Relaxed structures from a DFT study of an adlayer of CH2CHCH2 on Ru(0001)

They can include metastable forms and reference structures, such as a clean host or a free molecule. Learned potentials proposed many of the starting structures, and made any amorphous part.

A slab (C9H15Ru64), relaxed in rev-vdW-DF2 with the first 32 atoms held:
88
Lattice="10.8425 0 0 -5.4212 9.3898 0 0 0 25" pbc="T T F"
Ru 0 1.565 6
Ru 2.711 1.565 6
Ru 5.421 1.565 6
Ru 8.132 1.565 6
Ru -1.355 3.912 6
Ru 1.355 3.912 6
Ru 4.066 3.912 6
Ru 6.777 3.912 6
Ru -2.711 6.26 6
Ru 0 6.26 6
Ru 2.711 6.26 6
Ru 5.421 6.26 6
Ru -4.066 8.607 6
Ru -1.355 8.607 6
Ru 1.355 8.607 6
Ru 4.066 8.607 6
Ru 1.355 0.783 8.138
Ru 4.066 0.783 8.138
Ru 6.777 0.783 8.138
Ru 9.487 0.783 8.138
Ru 0 3.13 8.138
Ru 2.711 3.13 8.138
Ru 5.421 3.13 8.138
Ru 8.132 3.13 8.138
Ru -1.355 5.477 8.138
Ru 1.355 5.477 8.138
Ru 4.066 5.477 8.138
Ru 6.777 5.477 8.138
Ru -2.711 7.825 8.138
Ru 0 7.825 8.138
Ru 2.711 7.825 8.138
Ru 5.421 7.825 8.138
Ru 0.004 1.563 10.271
Ru 2.722 1.557 10.258
Ru 5.418 1.563 10.278
Ru 8.136 1.562 10.254
Ru -1.343 3.913 10.273
Ru 1.366 3.907 10.277
Ru 4.075 3.906 10.264
Ru 6.782 3.906 10.282
Ru -2.711 6.256 10.255
Ru 0.012 6.26 10.258
Ru 2.716 6.258 10.278
Ru 5.427 6.251 10.266
Ru -4.05 8.608 10.268
Ru -1.352 8.593 10.28
Ru 1.368 8.608 10.267
Ru 4.068 8.607 10.262
Ru 1.346 0.773 12.306
Ru 4.075 0.751 12.331
Ru 6.765 0.774 12.326
Ru 0.007 3.126 12.314
Ru 8.14 3.119 12.304
Ru 1.356 5.475 12.312
Ru 4.085 5.504 12.31
Ru 6.756 5.482 12.341
Ru 0.008 7.831 12.303
Ru 5.429 7.812 12.3
Ru 9.512 0.791 12.38
Ru 2.696 3.131 12.387
Ru 5.441 3.145 12.383
Ru -1.34 5.459 12.381
Ru -2.717 7.827 12.388
Ru 2.72 7.798 12.391
H 7.18 0.513 14.417
C 3.998 2.416 14.393
H 7.235 5.714 14.442
C -2.625 6.248 14.38
C 2.735 9.353 14.368
C 9.343 0.763 14.539
H 4.018 1.302 14.461
C 5.268 3.084 14.543
C 2.714 3.037 14.556
C -1.451 5.435 14.55
C -2.674 7.678 14.553
C 2.649 7.93 14.555
H 9.186 1.786 14.899
H 1.896 2.393 14.897
H -1.615 4.409 14.896
H 1.684 7.543 14.902
H -3.613 8.088 14.938
H 10.195 0.263 15.016
H 6.084 2.479 14.953
H 2.706 4.037 15.006
H 5.222 4.091 14.977
H -0.587 5.918 15.02
H 3.512 7.446 15.025
H -1.781 8.132 15.002

A slab (C9H15Ru64), relaxed in rev-vdW-DF2 with the first 32 atoms held:
88
Lattice="10.8425 0 0 -5.4212 9.3898 0 0 0 25" pbc="T T F"
Ru 0 1.565 6
Ru 2.711 1.565 6
Ru 5.421 1.565 6
Ru 8.132 1.565 6
Ru -1.355 3.912 6
Ru 1.355 3.912 6
Ru 4.066 3.912 6
Ru 6.777 3.912 6
Ru -2.711 6.26 6
Ru 0 6.26 6
Ru 2.711 6.26 6
Ru 5.421 6.26 6
Ru -4.066 8.607 6
Ru -1.355 8.607 6
Ru 1.355 8.607 6
Ru 4.066 8.607 6
Ru 1.355 0.783 8.138
Ru 4.066 0.783 8.138
Ru 6.777 0.783 8.138
Ru 9.487 0.783 8.138
Ru 0 3.13 8.138
Ru 2.711 3.13 8.138
Ru 5.421 3.13 8.138
Ru 8.132 3.13 8.138
Ru -1.355 5.477 8.138
Ru 1.355 5.477 8.138
Ru 4.066 5.477 8.138
Ru 6.777 5.477 8.138
Ru -2.711 7.825 8.138
Ru 0 7.825 8.138
Ru 2.711 7.825 8.138
Ru 5.421 7.825 8.138
Ru -1.332 3.913 10.246
Ru 8.138 1.548 10.256
Ru -0.007 1.567 10.291
Ru 2.719 1.562 10.259
Ru 5.429 1.568 10.269
Ru 1.37 3.919 10.284
Ru 4.068 3.899 10.262
Ru 6.774 3.915 10.269
Ru -2.705 6.259 10.272
Ru 0.006 6.257 10.271
Ru 2.712 6.261 10.261
Ru 5.434 6.261 10.274
Ru -4.06 8.6 10.261
Ru -1.355 8.609 10.273
Ru 1.363 8.605 10.268
Ru 4.074 8.606 10.279
Ru 1.364 0.772 12.318
Ru 6.768 0.795 12.306
Ru 0.038 3.076 12.348
Ru 2.733 3.146 12.315
Ru 5.396 3.145 12.319
Ru -1.364 5.46 12.323
Ru 4.098 5.454 12.311
Ru 6.741 5.482 12.328
Ru 0.008 7.827 12.319
Ru 5.416 7.812 12.318
Ru 4.097 0.794 12.389
Ru 9.523 0.836 12.381
Ru 8.109 3.153 12.363
Ru 1.382 5.464 12.389
Ru -2.709 7.8 12.382
Ru 2.734 7.851 12.39
C -2.478 4.313 14.241
C -1.075 2.191 14.254
H 1.778 0.555 14.419
H -0.158 2.833 14.423
H -1.543 4.928 14.369
C 1.437 7.073 14.379
H 0.436 7.571 14.432
C -2.676 9.38 14.376
C 8.505 2.894 14.479
C 1.434 5.641 14.547
C 2.574 7.934 14.549
C -2.776 7.953 14.54
C 3.936 0.774 14.556
H 7.496 4.809 14.699
H 9.922 1.267 14.836
H 3.794 1.807 14.89
H -3.748 7.575 14.879
H 2.358 8.96 14.87
H 4.782 0.272 15.041
H 7.709 2.379 15.025
H 0.521 5.21 14.971
H 2.348 5.211 14.974
H -1.924 7.462 15.027
H 3.456 7.496 15.029

A slab (C12H20Ru64), relaxed in rev-vdW-DF2 with the first 32 atoms held:
96
Lattice="10.8425 0 0 -5.4212 9.3898 0 0 0 25" pbc="T T F"
Ru 0 1.565 6
Ru 2.711 1.565 6
Ru 5.421 1.565 6
Ru 8.132 1.565 6
Ru -1.355 3.912 6
Ru 1.355 3.912 6
Ru 4.066 3.912 6
Ru 6.777 3.912 6
Ru -2.711 6.26 6
Ru 0 6.26 6
Ru 2.711 6.26 6
Ru 5.421 6.26 6
Ru -4.066 8.607 6
Ru -1.355 8.607 6
Ru 1.355 8.607 6
Ru 4.066 8.607 6
Ru 1.355 0.783 8.138
Ru 4.066 0.783 8.138
Ru 6.777 0.783 8.138
Ru 9.487 0.783 8.138
Ru 0 3.13 8.138
Ru 2.711 3.13 8.138
Ru 5.421 3.13 8.138
Ru 8.132 3.13 8.138
Ru -1.355 5.477 8.138
Ru 1.355 5.477 8.138
Ru 4.066 5.477 8.138
Ru 6.777 5.477 8.138
Ru -2.711 7.825 8.138
Ru 0 7.825 8.138
Ru 2.711 7.825 8.138
Ru 5.421 7.825 8.138
Ru -4.057 8.593 10.249
Ru 1.364 8.593 10.249
Ru 0.001 1.56 10.278
Ru 2.721 1.558 10.263
Ru 5.422 1.56 10.278
Ru 8.142 1.558 10.263
Ru -1.351 3.898 10.251
Ru 1.349 3.91 10.275
Ru 4.071 3.898 10.251
Ru 6.77 3.91 10.275
Ru -2.711 6.252 10.273
Ru 0.007 6.255 10.269
Ru 2.71 6.252 10.273
Ru 5.428 6.255 10.269
Ru -1.336 8.605 10.28
Ru 4.086 8.605 10.28
Ru 1.364 0.779 12.289
Ru 6.785 0.779 12.289
Ru 2.726 3.107 12.292
Ru 8.147 3.107 12.292
Ru -1.356 5.468 12.292
Ru 4.066 5.468 12.292
Ru -2.726 7.799 12.294
Ru 2.696 7.799 12.294
Ru 4.043 0.755 12.42
Ru 9.464 0.755 12.42
Ru 0.025 3.116 12.375
Ru 5.447 3.116 12.375
Ru 1.383 5.45 12.41
Ru 6.805 5.45 12.41
Ru -0.028 7.816 12.372
Ru 5.393 7.816 12.372
C 4.746 0.085 14.519
C 10.165 0.085 14.519
C 3.444 0.664 14.542
C 8.863 0.666 14.542
C 0.274 3.326 14.51
C 5.693 3.328 14.51
C 0.5 4.761 14.498
C 5.92 4.763 14.498
C -0.442 8.035 14.485
C 4.975 8.035 14.484
C 1.798 5.351 14.56
C 7.218 5.352 14.561
H -0.362 5.406 14.715
H 5.059 5.408 14.715
H 0.168 0.72 14.803
H 5.591 0.721 14.802
H 2.628 4.685 14.831
H 8.048 4.685 14.831
H -1.316 7.444 14.806
H 4.101 7.444 14.804
H -2.82 9.382 14.758
H 2.598 9.383 14.757
H 1.13 2.743 14.882
H 6.548 2.745 14.883
H 3.318 1.663 14.967
H 8.738 1.664 14.967
H -0.661 3.023 14.995
H 4.757 3.026 14.994
H -3.525 6.357 14.977
H 1.896 6.356 14.977
H 0.462 7.716 15.019
H 5.878 7.714 15.02

A slab (C12H20Ru64), relaxed in rev-vdW-DF2 with the first 32 atoms held:
96
Lattice="10.8425 0 0 -5.4212 9.3898 0 0 0 25" pbc="T T F"
Ru 0 1.565 6
Ru 2.711 1.565 6
Ru 5.421 1.565 6
Ru 8.132 1.565 6
Ru -1.355 3.912 6
Ru 1.355 3.912 6
Ru 4.066 3.912 6
Ru 6.777 3.912 6
Ru -2.711 6.26 6
Ru 0 6.26 6
Ru 2.711 6.26 6
Ru 5.421 6.26 6
Ru -4.066 8.607 6
Ru -1.355 8.607 6
Ru 1.355 8.607 6
Ru 4.066 8.607 6
Ru 1.355 0.783 8.138
Ru 4.066 0.783 8.138
Ru 6.777 0.783 8.138
Ru 9.487 0.783 8.138
Ru 0 3.13 8.138
Ru 2.711 3.13 8.138
Ru 5.421 3.13 8.138
Ru 8.132 3.13 8.138
Ru -1.355 5.477 8.138
Ru 1.355 5.477 8.138
Ru 4.066 5.477 8.138
Ru 6.777 5.477 8.138
Ru -2.711 7.825 8.138
Ru 0 7.825 8.138
Ru 2.711 7.825 8.138
Ru 5.421 7.825 8.138
Ru -2.709 6.258 10.237
Ru 2.712 6.258 10.237
Ru 0 1.568 10.27
Ru 2.724 1.552 10.283
Ru 5.421 1.568 10.27
Ru 8.145 1.552 10.283
Ru -1.355 3.896 10.261
Ru 1.336 3.912 10.272
Ru 4.066 3.896 10.261
Ru 6.757 3.912 10.272
Ru -0.003 6.253 10.29
Ru 5.418 6.253 10.29
Ru -4.064 8.598 10.253
Ru -1.345 8.603 10.27
Ru 1.357 8.598 10.253
Ru 4.076 8.603 10.27
Ru 1.356 0.747 12.299
Ru 6.777 0.747 12.299
Ru 2.692 3.097 12.312
Ru 8.113 3.097 12.311
Ru -1.381 5.469 12.313
Ru 4.04 5.469 12.313
Ru -2.72 7.812 12.29
Ru 2.702 7.812 12.29
Ru 4.054 0.782 12.388
Ru 9.475 0.782 12.388
Ru 0.075 3.131 12.38
Ru 5.496 3.131 12.38
Ru 1.358 5.498 12.398
Ru 6.779 5.498 12.398
Ru -0.016 7.807 12.375
Ru 5.405 7.808 12.374
C 1.291 3.371 14.232
C 6.712 3.371 14.232
H 2.353 2.959 14.301
H 7.774 2.959 14.301
C -2.962 5.636 14.307
C 2.458 5.636 14.307
C 5.253 0.018 14.399
C 10.678 0.02 14.398
H -1.98 5.104 14.394
H 3.441 5.105 14.394
H 0.805 0.558 14.485
H 6.223 0.557 14.485
C 1.277 4.822 14.469
C 6.699 4.822 14.469
C -0.109 7.972 14.527
C 5.315 7.974 14.527
C 4.061 0.798 14.557
C 9.487 0.8 14.557
H -2.943 6.608 14.811
H 2.476 6.608 14.811
H 4.18 1.824 14.918
H 9.607 1.826 14.917
H 0.718 2.753 14.942
H 6.139 2.753 14.941
H 3.201 0.277 14.994
H 8.626 0.28 14.995
H 0.437 5.241 15.03
H 5.858 5.242 15.03
H -0.998 7.509 14.971
H 4.427 7.511 14.972
H 0.821 7.586 14.953
H 6.245 7.589 14.953

A slab (C12H20Ru64), relaxed in rev-vdW-DF2 with the first 32 atoms held:
96
Lattice="10.8425 0 0 -5.4212 9.3898 0 0 0 25" pbc="T T F"
Ru 0 1.565 6
Ru 2.711 1.565 6
Ru 5.421 1.565 6
Ru 8.132 1.565 6
Ru -1.355 3.912 6
Ru 1.355 3.912 6
Ru 4.066 3.912 6
Ru 6.777 3.912 6
Ru -2.711 6.26 6
Ru 0 6.26 6
Ru 2.711 6.26 6
Ru 5.421 6.26 6
Ru -4.066 8.607 6
Ru -1.355 8.607 6
Ru 1.355 8.607 6
Ru 4.066 8.607 6
Ru 1.355 0.783 8.138
Ru 4.066 0.783 8.138
Ru 6.777 0.783 8.138
Ru 9.487 0.783 8.138
Ru 0 3.13 8.138
Ru 2.711 3.13 8.138
Ru 5.421 3.13 8.138
Ru 8.132 3.13 8.138
Ru -1.355 5.477 8.138
Ru 1.355 5.477 8.138
Ru 4.066 5.477 8.138
Ru 6.777 5.477 8.138
Ru -2.711 7.825 8.138
Ru 0 7.825 8.138
Ru 2.711 7.825 8.138
Ru 5.421 7.825 8.138
Ru 8.143 1.568 10.233
Ru 0.006 1.561 10.273
Ru 2.712 1.555 10.258
Ru 5.431 1.558 10.28
Ru -1.338 3.914 10.284
Ru 1.356 3.897 10.26
Ru 4.082 3.921 10.275
Ru 6.779 3.898 10.27
Ru -2.699 6.252 10.27
Ru -0.013 6.25 10.263
Ru 2.715 6.257 10.256
Ru 5.412 6.254 10.258
Ru -4.062 8.61 10.264
Ru -1.358 8.598 10.257
Ru 1.369 8.606 10.287
Ru 4.069 8.604 10.27
Ru 4.073 0.747 12.299
Ru 9.471 0.761 12.306
Ru 2.72 3.115 12.303
Ru 8.136 3.115 12.322
Ru 1.341 5.479 12.306
Ru 6.757 5.476 12.314
Ru -0.023 7.843 12.296
Ru 5.411 7.832 12.301
Ru 1.369 0.765 12.369
Ru 6.784 0.798 12.407
Ru -0.004 3.127 12.382
Ru 5.386 3.09 12.356
Ru -1.315 5.5 12.367
Ru 4.059 5.47 12.384
Ru -2.73 7.764 12.402
Ru 2.703 7.824 12.373
C 7.779 1.687 14.178
C -3.733 6.909 14.175
C 1.392 2.333 14.339
H 8.047 2.797 14.275
H 6.829 5.801 14.272
C 2.671 6.255 14.327
H 2.339 2.932 14.378
H 1.72 5.654 14.362
C 1.542 0.917 14.52
C 6.393 1.422 14.484
C 5.428 2.535 14.46
C 0.176 3.073 14.537
C 3.885 5.516 14.541
C -1.407 6.019 14.478
C -2.345 7.151 14.498
C 2.515 7.67 14.525
H 8.556 1.077 14.665
H 6.335 7.524 14.659
H 2.533 0.581 14.844
H 1.519 7.998 14.841
H 4.455 2.26 14.894
H 5.796 3.464 14.926
H 0.285 4.093 14.909
H 3.773 4.497 14.917
H -1.818 5.092 14.916
H -0.438 6.256 14.938
H 0.716 0.405 15.03
H -0.634 2.526 15.033
H 4.689 6.067 15.043
H 6.148 0.523 15.061
H -2.092 8.042 15.083
H 3.333 8.175 15.054

A slab (C12H20Ru64), relaxed in rev-vdW-DF2 with the first 32 atoms held:
96
Lattice="10.8425 0 0 -5.4212 9.3898 0 0 0 25" pbc="T T F"
Ru 0 1.565 6
Ru 2.711 1.565 6
Ru 5.421 1.565 6
Ru 8.132 1.565 6
Ru -1.355 3.912 6
Ru 1.355 3.912 6
Ru 4.066 3.912 6
Ru 6.777 3.912 6
Ru -2.711 6.26 6
Ru 0 6.26 6
Ru 2.711 6.26 6
Ru 5.421 6.26 6
Ru -4.066 8.607 6
Ru -1.355 8.607 6
Ru 1.355 8.607 6
Ru 4.066 8.607 6
Ru 1.355 0.783 8.138
Ru 4.066 0.783 8.138
Ru 6.777 0.783 8.138
Ru 9.487 0.783 8.138
Ru 0 3.13 8.138
Ru 2.711 3.13 8.138
Ru 5.421 3.13 8.138
Ru 8.132 3.13 8.138
Ru -1.355 5.477 8.138
Ru 1.355 5.477 8.138
Ru 4.066 5.477 8.138
Ru 6.777 5.477 8.138
Ru -2.711 7.825 8.138
Ru 0 7.825 8.138
Ru 2.711 7.825 8.138
Ru 5.421 7.825 8.138
Ru 8.136 1.564 10.244
Ru 2.707 6.255 10.246
Ru -1.352 8.604 10.245
Ru 2.722 1.549 10.262
Ru 5.422 1.541 10.273
Ru 0.006 1.566 10.265
Ru -1.359 3.894 10.29
Ru 1.357 3.902 10.259
Ru 4.07 3.926 10.287
Ru 6.779 3.909 10.29
Ru -2.711 6.25 10.271
Ru -0.001 6.256 10.265
Ru 5.424 6.252 10.264
Ru -4.063 8.611 10.274
Ru 1.353 8.6 10.271
Ru 4.067 8.595 10.262
Ru 9.476 0.769 12.288
Ru 2.689 3.124 12.296
Ru 5.389 3.115 12.321
Ru 8.118 3.101 12.331
Ru -1.314 5.468 12.319
Ru 1.366 5.476 12.303
Ru 6.79 5.481 12.329
Ru 5.405 7.833 12.298
Ru 1.325 0.774 12.361
Ru 4.099 0.839 12.366
Ru 6.788 0.766 12.401
Ru -0.019 3.136 12.392
Ru 4.067 5.465 12.398
Ru -2.761 7.811 12.38
Ru -0.057 7.753 12.354
Ru 2.719 7.815 12.357
C 4.87 1.772 14.227
C -0.897 6.842 14.232
H 5.131 2.882 14.298
H -1.133 5.732 14.32
C -3.427 7.084 14.343
C 7.401 1.504 14.389
C 1.159 2.378 14.397
C 2.893 6.218 14.393
C 1.163 0.939 14.504
C 6.07 0.962 14.471
H 7.501 2.606 14.508
H 2.143 2.887 14.492
H 1.912 5.7 14.483
H 7.324 5.975 14.462
C -2.104 7.633 14.477
C 2.87 7.657 14.507
C -0.001 3.202 14.563
C 4.058 5.404 14.573
H -4.252 7.627 14.817
H 0.236 0.509 14.91
H 8.211 0.948 14.871
H 4.028 1.64 14.925
H 0.175 4.217 14.93
H 3.888 4.391 14.947
H -0.043 7.014 14.906
H 1.964 8.079 14.949
H 3.786 8.096 14.925
H 5.928 0.005 14.982
H 2.058 0.503 14.954
H -0.88 2.726 15.011
H 4.931 5.89 15.021
H -1.978 8.586 14.997

A slab (C15H25Ru64), relaxed in rev-vdW-DF2 with the first 32 atoms held:
104
Lattice="10.8425 0 0 -5.4212 9.3898 0 0 0 25" pbc="T T F"
Ru 0 1.565 6
Ru 2.711 1.565 6
Ru 5.421 1.565 6
Ru 8.132 1.565 6
Ru -1.355 3.912 6
Ru 1.355 3.912 6
Ru 4.066 3.912 6
Ru 6.777 3.912 6
Ru -2.711 6.26 6
Ru 0 6.26 6
Ru 2.711 6.26 6
Ru 5.421 6.26 6
Ru -4.066 8.607 6
Ru -1.355 8.607 6
Ru 1.355 8.607 6
Ru 4.066 8.607 6
Ru 1.355 0.783 8.138
Ru 4.066 0.783 8.138
Ru 6.777 0.783 8.138
Ru 9.487 0.783 8.138
Ru 0 3.13 8.138
Ru 2.711 3.13 8.138
Ru 5.421 3.13 8.138
Ru 8.132 3.13 8.138
Ru -1.355 5.477 8.138
Ru 1.355 5.477 8.138
Ru 4.066 5.477 8.138
Ru 6.777 5.477 8.138
Ru -2.711 7.825 8.138
Ru 0 7.825 8.138
Ru 2.711 7.825 8.138
Ru 5.421 7.825 8.138
Ru 6.769 3.911 10.245
Ru 0.016 1.561 10.265
Ru 2.724 1.564 10.271
Ru 5.422 1.553 10.26
Ru 8.131 1.563 10.258
Ru -1.323 3.918 10.262
Ru 1.367 3.898 10.26
Ru 4.08 3.896 10.277
Ru -2.714 6.246 10.273
Ru 5.426 6.237 10.262
Ru 0.003 6.267 10.282
Ru 2.709 6.267 10.265
Ru -4.058 8.61 10.286
Ru -1.356 8.609 10.27
Ru 1.347 8.611 10.269
Ru 4.06 8.595 10.259
Ru 9.476 0.799 12.284
Ru 2.731 3.103 12.307
Ru 8.146 3.163 12.279
Ru -1.35 5.456 12.304
Ru 1.361 5.46 12.307
Ru -2.698 7.802 12.307
Ru 2.78 7.849 12.332
Ru 5.372 7.83 12.298
Ru 1.311 0.764 12.389
Ru 4.079 0.768 12.383
Ru 6.833 0.786 12.352
Ru -0.008 3.13 12.374
Ru 5.443 3.14 12.391
Ru 4.02 5.448 12.39
Ru 6.807 5.524 12.355
Ru 0.014 7.784 12.421
C 7.002 2.521 14.213
H 7.883 3.255 14.199
C 2.722 5.143 14.21
H 1.702 5.629 14.273
H -3.55 7.339 14.325
C 3.806 7.456 14.262
C 7.403 1.148 14.42
C 7.155 6.229 14.389
C 4.217 0.434 14.517
C 0.814 0.678 14.512
C 1.066 2.087 14.482
C 0.019 3.076 14.538
C 5.775 3.204 14.531
C 3.833 6.002 14.477
H 4.8 7.886 14.516
C -1.019 8.391 14.467
H 8.485 1.037 14.607
H -1.564 5.65 14.571
C 0.197 7.666 14.604
H -1.918 7.799 14.63
H 2.096 2.403 14.684
H 2.74 4.181 14.732
H -0.22 0.412 14.771
H 5.919 4.239 14.822
H 3.069 8.046 14.839
H 5.06 0.965 14.942
H -0.937 2.724 14.941
H 1.541 0.033 15.014
H 3.282 0.747 14.99
H 0.302 4.05 14.95
H 6.24 6.134 14.988
H 0.1 6.647 14.986
H 1.089 8.17 14.965
H 6.827 0.542 15.123
H 5.011 2.698 15.121
C -2.551 5.585 15.075
H 4.611 5.578 15.114
C -2.589 4.917 16.24
H -1.701 4.438 16.656
H 7.326 4.83 16.813

A slab (C15H25Ru64), relaxed in rev-vdW-DF2 with the first 32 atoms held:
104
Lattice="10.8425 0 0 -5.4212 9.3898 0 0 0 25" pbc="T T F"
Ru 0 1.565 6
Ru 2.711 1.565 6
Ru 5.421 1.565 6
Ru 8.132 1.565 6
Ru -1.355 3.912 6
Ru 1.355 3.912 6
Ru 4.066 3.912 6
Ru 6.777 3.912 6
Ru -2.711 6.26 6
Ru 0 6.26 6
Ru 2.711 6.26 6
Ru 5.421 6.26 6
Ru -4.066 8.607 6
Ru -1.355 8.607 6
Ru 1.355 8.607 6
Ru 4.066 8.607 6
Ru 1.355 0.783 8.138
Ru 4.066 0.783 8.138
Ru 6.777 0.783 8.138
Ru 9.487 0.783 8.138
Ru 0 3.13 8.138
Ru 2.711 3.13 8.138
Ru 5.421 3.13 8.138
Ru 8.132 3.13 8.138
Ru -1.355 5.477 8.138
Ru 1.355 5.477 8.138
Ru 4.066 5.477 8.138
Ru 6.777 5.477 8.138
Ru -2.711 7.825 8.138
Ru 0 7.825 8.138
Ru 2.711 7.825 8.138
Ru 5.421 7.825 8.138
Ru 1.355 8.621 10.233
Ru 0.006 1.57 10.257
Ru 2.751 1.578 10.284
Ru 5.42 1.559 10.257
Ru 8.143 1.552 10.259
Ru -1.339 3.92 10.258
Ru 1.369 3.908 10.27
Ru 4.072 3.911 10.268
Ru 6.787 3.927 10.274
Ru -0.001 6.245 10.258
Ru -2.701 6.257 10.276
Ru 2.715 6.267 10.278
Ru 5.428 6.256 10.283
Ru -4.054 8.601 10.261
Ru -1.359 8.604 10.255
Ru 4.071 8.607 10.263
Ru 1.344 0.802 12.278
Ru 6.783 0.781 12.289
Ru 8.159 3.115 12.307
Ru 0 3.156 12.301
Ru 1.4 5.45 12.344
Ru 4.028 5.477 12.339
Ru -2.685 7.824 12.305
Ru 0.008 7.83 12.28
Ru 4.039 0.74 12.44
Ru 9.488 0.799 12.374
Ru 2.704 3.079 12.384
Ru 5.498 3.149 12.394
Ru -1.306 5.473 12.417
Ru 6.757 5.504 12.365
Ru 5.447 7.822 12.352
Ru 2.692 7.851 12.398
C 6.839 2.713 14.146
C 2.427 5.796 14.242
H 0.349 7.71 14.233
C 1.384 8.151 14.188
C 0 0.123 14.3
H 0.91 0.77 14.313
H 7.929 3.054 14.252
H 3.461 5.382 14.421
C 3.531 0.076 14.522
C 9.625 0.839 14.533
C 2.768 2.551 14.507
C 5.931 3.779 14.484
C 6.417 5.149 14.469
C 2.473 7.256 14.455
C 5.662 8.107 14.474
C 3.764 1.476 14.562
C -1.066 5.605 14.621
H 6.731 1.747 14.658
H -0.119 6.141 14.73
H -2.897 9.085 14.694
H 1.396 9.108 14.724
H -4.167 7.822 14.776
H 4.748 1.75 14.936
H 9.729 1.876 14.852
H 1.776 2.286 14.9
H 1.782 5.184 14.898
H 7.427 5.271 14.873
H 5.72 5.84 14.942
H 8.82 0.308 15.05
H 3.107 3.464 15.01
H -1.864 6.245 15.029
H 4.92 7.551 15.046
H -1.123 8.829 14.966
H 5.047 3.561 15.088
H -0.05 3.736 15.069
H 3.246 7.649 15.119
C -0.919 4.346 15.369
C -1.673 3.905 16.392
H -2.531 4.475 16.758
H -1.448 2.968 16.904

A slab (C15H25Ru64), relaxed in rev-vdW-DF2 with the first 32 atoms held:
104
Lattice="10.8425 0 0 -5.4212 9.3898 0 0 0 25" pbc="T T F"
Ru 0 1.565 6
Ru 2.711 1.565 6
Ru 5.421 1.565 6
Ru 8.132 1.565 6
Ru -1.355 3.912 6
Ru 1.355 3.912 6
Ru 4.066 3.912 6
Ru 6.777 3.912 6
Ru -2.711 6.26 6
Ru 0 6.26 6
Ru 2.711 6.26 6
Ru 5.421 6.26 6
Ru -4.066 8.607 6
Ru -1.355 8.607 6
Ru 1.355 8.607 6
Ru 4.066 8.607 6
Ru 1.355 0.783 8.138
Ru 4.066 0.783 8.138
Ru 6.777 0.783 8.138
Ru 9.487 0.783 8.138
Ru 0 3.13 8.138
Ru 2.711 3.13 8.138
Ru 5.421 3.13 8.138
Ru 8.132 3.13 8.138
Ru -1.355 5.477 8.138
Ru 1.355 5.477 8.138
Ru 4.066 5.477 8.138
Ru 6.777 5.477 8.138
Ru -2.711 7.825 8.138
Ru 0 7.825 8.138
Ru 2.711 7.825 8.138
Ru 5.421 7.825 8.138
Ru 6.781 3.913 10.248
Ru 0.013 1.567 10.268
Ru 2.725 1.571 10.264
Ru 5.426 1.558 10.261
Ru 8.137 1.561 10.267
Ru -1.327 3.92 10.263
Ru 1.36 3.902 10.273
Ru 4.089 3.913 10.284
Ru -2.711 6.245 10.268
Ru 5.429 6.243 10.256
Ru 0 6.268 10.268
Ru 2.714 6.259 10.259
Ru -4.062 8.614 10.27
Ru -1.353 8.616 10.254
Ru 1.363 8.61 10.277
Ru 4.06 8.602 10.268
Ru 9.482 0.788 12.299
Ru 2.742 3.117 12.304
Ru 8.148 3.17 12.294
Ru -1.359 5.461 12.299
Ru 1.32 5.491 12.305
Ru -2.707 7.821 12.29
Ru 5.409 7.811 12.28
Ru 1.29 0.762 12.36
Ru 4.049 0.783 12.379
Ru 6.828 0.784 12.359
Ru 5.447 3.137 12.381
Ru -0.004 3.151 12.397
Ru 4.031 5.425 12.354
Ru 6.775 5.541 12.376
Ru -0.014 7.807 12.372
Ru 2.747 7.808 12.379
C 6.976 2.494 14.221
H 7.865 3.217 14.222
C 2.63 6.226 14.321
C -1.356 8.499 14.308
C 0.622 0.756 14.428
C 7.321 1.116 14.439
C 3.46 5.061 14.416
H 1.533 6.071 14.405
H -4.037 7.373 14.444
H -2.324 7.958 14.359
C 3.997 0.528 14.522
C 0.909 2.175 14.466
C 5.756 3.177 14.515
C 6.757 6.263 14.463
C 3.114 7.567 14.51
C -0.189 7.698 14.52
H 10.411 0.503 14.642
C -0.08 3.205 14.576
H 2.925 4.125 14.63
H 8.383 0.957 14.669
H 1.947 2.452 14.685
H 5.906 4.204 14.811
H -1.962 5.824 14.808
H 4.157 7.63 14.848
H 3.067 0.901 14.95
H -0.361 6.678 14.869
H 1.289 0.095 14.994
H 4.868 0.932 15.029
H -1.062 2.909 14.959
H 0.262 4.165 14.976
H 4.354 5.15 15.033
H 5.8 6.049 14.956
H 0.638 8.178 15.043
H 2.468 8.271 15.031
H 6.675 0.536 15.104
H 4.978 2.673 15.087
C -2.962 5.695 15.242
C 7.797 5.009 16.395
H -2.155 4.602 16.876
H 6.84 4.835 16.894
